Relaxed structures from a DFT study of the aqueous cleavage of the Si-Ge bond of SiH2(GeH3)-GeH3 (a cluster model of SiGe) by H2F3⁻; 3 further explicit waters

They can include metastable forms and fragments. Learned potentials proposed many of the starting structures.

The reactants' complex (3 F, 2 Ge, 16 H, 3 O and 1 Si atoms, charge -1, singlet), relaxed in B3LYP-D4 in a continuum of water:
25
pbc="F F F"
Ge 2.197 0.195 2.238
Si 1.679 -0.655 0.066
Ge 2.042 1.052 -1.567
F -1.532 0.149 2.458
F -0.982 -3.185 -2.177
F -2.357 -1.753 1.501
O -1.781 0.939 -1.746
O -2.483 -1.605 -1.129
O -1.033 2.025 0.643
H 3.717 0.432 2.367
H 1.487 1.544 2.47
H 1.768 -0.778 3.357
H 2.544 -1.828 -0.235
H 0.266 -1.106 0.022
H 1.289 0.753 -2.883
H 3.545 1.185 -1.892
H 1.548 2.415 -1.038
H -2.429 -1.663 -0.14
H -1.169 1.335 1.339
H -1.937 -0.799 1.987
H -1.015 0.933 -2.341
H -1.602 -2.514 -1.724
H -2.218 -0.674 -1.359
H -0.091 2.252 0.689
H -1.453 1.349 -0.904

The products' complex (3 F, 2 Ge, 16 H, 3 O and 1 Si atoms, charge -1, singlet), relaxed in B3LYP-D4 in a continuum of water:
25
pbc="F F F"
Ge -1.655 0.042 1.439
Si -1.285 -2.058 0.34
Ge -2.449 0.798 -2.683
F -2.967 -2.514 0.378
F 4.798 2.223 0.53
F 0.547 -1.605 0.282
O 1.365 0.373 -1.357
O 2.041 -0.636 2.298
O 2.471 1.614 0.808
H -1.102 0.022 2.888
H -3.15 0.432 1.556
H -0.942 1.221 0.737
H -0.877 -3.239 1.144
H -1.223 -2.133 -1.14
H -3.266 0.282 -1.489
H -3.352 1.637 -3.606
H -1.87 -0.389 -3.471
H -1.298 1.682 -2.167
H 1.027 -0.382 -0.823
H 3.825 1.954 0.641
H 0.568 0.821 -1.683
H 1.498 -1.081 1.606
H 2.84 -1.179 2.379
H 2.084 1.269 -0.039
H 2.374 0.849 1.432

An intermediate (3 F, 2 Ge, 16 H, 3 O and 1 Si atoms, charge -1, singlet), relaxed in B3LYP-D4 in a continuum of water:
25
pbc="F F F"
Ge 1.197 -1.023 -2.655
Si 1.619 -0.794 -0.162
Ge 2.157 1.527 -0.42
F -2.862 -1.133 -0.286
F 1.824 -0.66 1.686
F -0.973 2.083 1.109
O -1.851 0.904 -1.075
O -0.332 0.441 2.673
O -2.164 -1.475 2.344
H -0.036 -0.178 -3.154
H 2.296 -0.593 -3.688
H 0.813 -2.456 -3.17
H 2.722 -1.791 -0.185
H 0.228 -1.259 0.082
H 1.132 2.258 -1.319
H 3.52 1.656 -1.151
H 2.282 2.346 0.889
H 0.519 0.027 2.362
H -2.464 -1.379 1.414
H -2.415 -0.273 -0.633
H -1.121 0.713 -1.692
H -1.021 -0.282 2.602
H -0.661 1.32 1.844
H -2.961 -1.351 2.882
H -1.451 1.372 -0.296

An intermediate (3 F, 2 Ge, 16 H, 3 O and 1 Si atoms, charge -1, singlet), relaxed in B3LYP-D4 in a continuum of water:
25
pbc="F F F"
Ge 1.28 2.099 -1.266
Si 0.897 1.294 0.95
Ge 2.821 -1.378 -0.322
F -0.418 2.225 1.45
F -1.488 0.095 -1.879
F -3.44 -0.617 1.524
O -2.731 1.231 0.16
O -0.414 -1.897 -1.192
O -1.512 -2.534 1.174
H 2.562 2.96 -1.273
H 1.467 0.958 -2.28
H 0.108 2.991 -1.729
H 0.345 -0.061 1.131
H 1.916 1.666 1.957
H 3.553 -1.955 0.981
H 2.591 0.088 0.359
H 4.178 -0.911 -1.033
H -0.97 -0.804 -1.563
H -3.137 0.184 0.946
H -2.276 0.845 -0.632
H -2.038 1.724 0.642
H 0.566 -1.782 -1.035
H -0.798 -2.149 -0.303
H -0.856 -2.413 1.877
H -2.204 -1.862 1.356
